Relaxed structures from a DFT study of the gas-phase addition RuOF4 + H2O → Ru(OH)2F4

They can include metastable forms and fragments. Learned potentials proposed many of the starting structures.

A free molecule (4 F, 2 H, 2 O and 1 Ru atoms, triplet), relaxed in ωB97X-D3(BJ):
9
pbc="F F F"
Ru 0.227 0.098 -0.071
F -0.562 0.452 -1.711
F 1.874 0.026 -0.851
F 0.932 -0.512 1.53
F -1.475 -0.031 0.673
O 0.379 1.85 0.376
H -0.427 2.177 0.815
O -0.027 -1.9 -0.546
H -0.92 -2.16 -0.217

A free molecule (4 F, 2 H, 2 O and 1 Ru atoms, singlet), relaxed in ωB97X-D3(BJ):
9
pbc="F F F"
Ru 0.248 -0.08 0.087
F -0.376 0.591 -1.551
F 1.868 -0.387 -0.683
F 1.016 -0.532 1.674
F -1.423 -0.02 0.939
O 0.321 1.698 0.438
H 0.091 2.229 -0.348
O -0.436 -1.661 -0.478
H -1.309 -1.839 -0.078

The reactants' complex (4 F, 2 H, 2 O and 1 Ru atoms, singlet), relaxed in ωB97X-D3(BJ):
9
pbc="F F F"
Ru 0.381 -0.771 -0.311
F -0.712 0.042 -1.572
F 1.157 -0.831 1.353
F -1.181 -1.288 0.53
F 1.607 0.553 -0.702
O 0.91 -2.066 -1.049
O -0.467 1.236 0.782
H -1.431 1.153 0.781
H -0.264 1.973 0.188

The reactants' complex (4 F, 2 H, 2 O and 1 Ru atoms, singlet), relaxed in ωB97X-V:
9
pbc="F F F"
Ru 0.366 -0.745 -0.298
F -0.729 0.046 -1.571
F 1.153 -0.815 1.361
F -1.189 -1.282 0.541
F 1.594 0.576 -0.698
O 0.9 -2.038 -1.038
O -0.454 1.182 0.753
H -1.422 1.132 0.747
H -0.218 1.944 0.202
